Relaxed structures: P4/nmm NaMgAs(101) on Fd-3m Si(110)

3 cells of NaMgAs(101) on 5 of Si(110), with [1-1-1] along [1-11]; the film is strained by +0.2% and −4.5% in the plane and +1.1% along its normal. The learned potential PET-MAD placed the film on the substrate, for up to three pairs of terminations. DFT then relaxed up to 6 Å on each side of the interface, with the rest of the substrate held and the rest of the film rigid, and the same atoms of each slab alone.

The interface (30 As, 10 H, 30 Mg, 30 Na and 120 Si atoms), relaxed in r2SCAN+rVV10:
220
Lattice="-7.6806 5.431 0 -3.8403 -10.862 0 0 0 56" pbc="T T F"
H -3.832 -8.639 6.989
H -9.589 -6.282 6.989
H -5.749 -6.282 6.989
H -7.672 -3.208 6.989
H -3.832 -3.208 6.989
H -9.589 -0.851 6.989
H -5.749 -0.851 6.989
H -1.909 -0.851 6.989
H -7.672 2.223 6.989
H -3.832 2.223 6.989
Si -3.832 -9.507 8.206
Si -9.593 -5.411 8.204
Si -5.753 -5.411 8.204
Si -1.913 -5.411 8.204
Si -7.672 -4.076 8.206
Si -3.832 -4.076 8.206
Si -5.753 0.02 8.204
Si -1.913 0.02 8.204
Si -7.672 1.355 8.206
Si -3.832 1.355 8.206
Si -7.675 -8.139 10.105
Si -3.834 -8.139 10.105
Si -9.594 -6.785 10.104
Si -5.754 -6.785 10.104
Si -7.675 -2.708 10.105
Si -3.834 -2.708 10.105
Si -9.594 -1.354 10.104
Si -5.754 -1.354 10.104
Si -1.913 -1.354 10.104
Si -7.675 2.723 10.105
Si -3.836 -9.503 12.017
Si -9.598 -5.427 12.019
Si -5.758 -5.427 12.019
Si -1.918 -5.427 12.019
Si -7.677 -4.072 12.017
Si -3.836 -4.072 12.017
Si -5.758 0.004 12.019
Si -1.918 0.004 12.019
Si -7.677 1.359 12.017
Si -3.836 1.359 12.017
Si -3.84 -8.147 13.932
Si -5.76 -6.789 13.932
Si -7.681 -2.716 13.932
Si -3.84 -2.716 13.932
Si -9.601 -1.358 13.932
Si -5.76 -1.358 13.932
Si -1.92 -1.358 13.932
Si -7.681 2.716 13.932
Si -3.84 2.716 13.932
Si -5.76 4.073 13.932
Si -3.84 -9.504 15.852
Si -9.601 -5.431 15.852
Si -5.76 -5.431 15.852
Si -1.92 -5.431 15.852
Si -7.681 -4.073 15.852
Si -3.84 -4.073 15.852
Si -5.76 0 15.852
Si -1.92 0 15.852
Si -7.681 1.358 15.852
Si -3.84 1.358 15.852
Si -3.84 -8.147 17.772
Si -5.76 -6.789 17.772
Si -7.681 -2.716 17.772
Si -3.84 -2.716 17.772
Si -9.601 -1.358 17.772
Si -5.76 -1.358 17.772
Si -1.92 -1.358 17.772
Si -7.681 2.716 17.772
Si -3.84 2.715 17.772
Si -5.76 4.073 17.772
Si -3.84 -9.504 19.693
Si -9.601 -5.431 19.693
Si -5.76 -5.431 19.693
Si -1.92 -5.431 19.693
Si -7.681 -4.073 19.693
Si -3.84 -4.073 19.693
Si -5.76 0 19.693
Si -1.92 0 19.693
Si -7.681 1.358 19.693
Si -3.84 1.358 19.693
Si -3.84 -8.147 21.613
Si -5.76 -6.789 21.613
Si -7.681 -2.716 21.613
Si -3.84 -2.716 21.613
Si -9.601 -1.358 21.613
Si -5.76 -1.358 21.613
Si -1.92 -1.358 21.613
Si -7.681 2.716 21.613
Si -3.84 2.715 21.613
Si -5.76 4.073 21.613
Si -3.84 -9.504 23.533
Si -9.601 -5.431 23.533
Si -5.76 -5.431 23.533
Si -1.92 -5.431 23.533
Si -7.681 -4.073 23.533
Si -3.84 -4.073 23.533
Si -5.76 0 23.533
Si -1.92 0 23.533
Si -7.681 1.358 23.533
Si -3.84 1.358 23.533
Si -7.674 -8.149 25.441
Si -7.678 -2.719 25.441
Si -1.932 -1.377 25.432
Si -5.765 4.051 25.425
Si -3.828 -8.137 25.464
Si -5.755 -6.793 25.46
Si -3.859 -2.724 25.47
Si -9.581 -1.345 25.463
Si -5.777 -1.345 25.476
Si -7.691 2.708 25.497
Si -9.572 -5.435 27.326
Si -7.648 -4.087 27.339
Si -1.938 0.031 27.329
Si -3.821 -9.552 27.392
Si -5.755 -5.468 27.398
Si -3.836 -4.118 27.361
Si -9.592 -0.016 27.407
Si -5.79 0.098 27.401
Si -3.849 1.4 27.374
Si -7.722 1.446 27.515
Si -5.822 -1.734 28.797
Si -3.854 -7.794 28.902
Si -2 -1.673 28.887
Si -5.647 3.896 29.061
Si -7.768 -2.835 29.312
Si -5.842 -6.738 29.388
Si -3.906 -2.893 29.372
Si -9.551 -1.294 29.38
Si -3.777 2.572 29.395
Si -7.655 2.832 29.597
Na -9.42 -4.516 31.404
Na -6.119 -3.97 31.537
Mg -9.193 -0.078 31.699
Mg -4.86 2.011 31.729
As -7.594 2.069 31.825
Mg -5.146 -6.876 32.011
Na -2.769 -2.444 31.955
As -7.696 -6.684 32.89
As -4.053 -9.131 33.023
As -3.732 -4.908 33.026
As -7.932 -2.089 33.086
As -3.984 -0.155 33.056
Mg -6.502 -0.002 33.547
Mg -6.53 -8.888 33.819
Mg -2.705 -7.099 33.928
Na -0.692 -0.962 33.874
Na -8.783 -4.63 34.548
Na -5.039 -2.823 34.507
Na -5.618 -6.055 35.251
Na -5.41 2.987 35.325
Na -1.888 -4.324 35.361
Mg -4.109 -9.024 35.718
Mg -7.943 -1.746 35.718
Mg -4.065 0.027 35.668
As -6.622 0.409 36.37
As -6.596 -8.702 36.56
As -2.766 -6.918 36.619
As -10.701 -5.771 36.813
As -6.86 -3.926 36.861
As -3.036 -2.124 36.863
Mg -9.373 -3.632 37.638
Mg -5.533 -1.822 37.638
Mg -1.693 -0.012 37.638
Na -7.832 -6.563 38.147
Na -3.992 -4.752 38.147
Na -7.832 2.489 38.147
Na -4.613 -8.05 39.001
Na -8.453 -0.809 39.001
Na -4.613 1.002 39.001
Mg -10.75 -5.55 39.51
Mg -6.909 -3.74 39.51
Mg -3.069 -1.929 39.51
As -9.407 -3.443 40.317
As -5.566 -1.633 40.317
As -1.726 0.178 40.317
As -5.818 -5.921 40.589
As -1.977 -4.11 40.589
As -5.818 3.131 40.589
Mg -8.316 -5.625 41.396
Mg -4.476 -3.815 41.396
Mg -8.316 3.426 41.396
Na -6.775 -8.556 41.905
Na -2.935 -6.745 41.905
Na -6.775 0.496 41.905
Na -3.556 -10.043 42.759
Na -7.396 -2.802 42.759
Na -3.556 -0.992 42.759
Mg -5.852 -5.733 43.268
Mg -2.012 -3.922 43.268
Mg -5.852 3.319 43.268
As -8.35 -5.436 44.074
As -4.51 -3.626 44.074
As -0.669 -1.815 44.074
As -4.775 -7.928 44.315
As -8.616 -0.687 44.315
As -4.775 1.123 44.315
Mg -7.272 -7.639 45.131
Mg -3.432 -5.829 45.131
Mg -7.272 1.413 45.131
Na -9.601 -3.29 45.612
Na -5.761 -1.48 45.612
Na -1.921 0.331 45.612
Na -6.407 -4.767 46.468
Na -2.566 -2.956 46.468
Na -6.407 4.285 46.468
Mg -4.839 -7.709 47.022
Mg -8.679 -0.468 47.022
Mg -4.839 1.342 47.022
As -7.325 -7.425 47.776
As -3.484 -5.615 47.776
As -7.325 1.626 47.776
As -3.772 -9.892 48.254
As -7.612 -2.65 48.254
As -3.772 -0.84 48.254
Mg -10.117 -2.346 48.829
Mg -6.277 -0.535 48.829
Mg -2.437 1.275 48.829
Na -8.671 -5.265 49.085
Na -4.831 -3.455 49.085
Na -0.991 -1.645 49.085

The strained slab of P4/nmm NaMgAs(101) alone (30 As, 30 Mg and 30 Na atoms), relaxed in r2SCAN+rVV10:
90
Lattice="-7.6806 5.431 0 -3.8403 -10.862 0 0 0 30.72" pbc="T T F"
Na -10.383 -5.908 6.728
Na -6.546 -4.097 6.73
Na -2.71 -2.289 6.732
Mg -5.1 -7.023 6.982
Mg -8.943 0.217 6.986
Mg -5.104 2.031 6.984
As -7.6 -6.722 7.557
As -3.763 -4.913 7.566
As -7.604 2.329 7.557
As -4.054 -9.19 8.032
As -7.893 -1.95 8.034
As -4.053 -0.138 8.033
Mg -6.541 -8.906 8.782
Mg -2.699 -7.099 8.785
Mg -6.538 0.144 8.785
Na -1.114 -0.991 9.345
Na -8.799 -4.611 9.352
Na -4.96 -2.805 9.359
Na -5.599 -6.088 10.212
Na -1.76 -4.287 10.217
Na -5.601 2.958 10.23
Mg -4.105 -8.984 10.675
Mg -7.944 -1.742 10.679
Mg -4.103 0.067 10.674
As -6.604 -8.687 11.493
As -2.765 -6.879 11.495
As -6.603 0.363 11.495
As -10.702 -5.75 11.743
As -6.862 -3.941 11.744
As -3.022 -2.13 11.745
Mg -9.371 -3.637 12.546
Mg -5.531 -1.827 12.546
Mg -1.691 -0.016 12.546
Na -7.83 -6.567 13.055
Na -3.99 -4.757 13.055
Na -7.83 2.485 13.055
Na -4.611 -8.055 13.909
Na -8.451 -0.813 13.909
Na -4.611 0.997 13.909
Mg -10.748 -5.555 14.417
Mg -6.907 -3.744 14.417
Mg -3.067 -1.934 14.417
As -9.405 -3.448 15.224
As -5.564 -1.637 15.224
As -1.724 0.173 15.224
As -5.816 -5.925 15.497
As -1.976 -4.115 15.497
As -5.816 3.126 15.497
Mg -8.314 -5.63 16.303
Mg -4.474 -3.82 16.303
Mg -8.314 3.422 16.303
Na -6.774 -8.56 16.812
Na -2.933 -6.75 16.812
Na -6.774 0.492 16.812
Na -3.554 -10.048 17.666
Na -7.394 -2.806 17.666
Na -3.554 -0.996 17.666
Mg -5.85 -5.737 18.175
Mg -2.01 -3.927 18.175
Mg -5.85 3.314 18.175
As -8.348 -5.441 18.982
As -4.508 -3.63 18.982
As -0.667 -1.82 18.982
As -4.773 -7.933 19.222
As -8.614 -0.692 19.222
As -4.773 1.119 19.222
Mg -7.27 -7.644 20.038
Mg -3.43 -5.833 20.038
Mg -7.27 1.408 20.038
Na -9.599 -3.295 20.52
Na -5.759 -1.484 20.52
Na -1.919 0.326 20.52
Na -6.405 -4.771 21.375
Na -2.565 -2.961 21.375
Na -6.405 4.28 21.375
Mg -4.837 -7.714 21.929
Mg -8.677 -0.473 21.929
Mg -4.837 1.338 21.929
As -7.323 -7.43 22.684
As -3.482 -5.62 22.684
As -7.323 1.622 22.684
As -3.77 -9.896 23.162
As -7.61 -2.655 23.162
As -3.77 -0.845 23.162
Mg -10.116 -2.35 23.737
Mg -6.275 -0.54 23.737
Mg -2.435 1.27 23.737
Na -8.669 -5.27 23.992
Na -4.829 -3.46 23.992
Na -0.989 -1.649 23.992
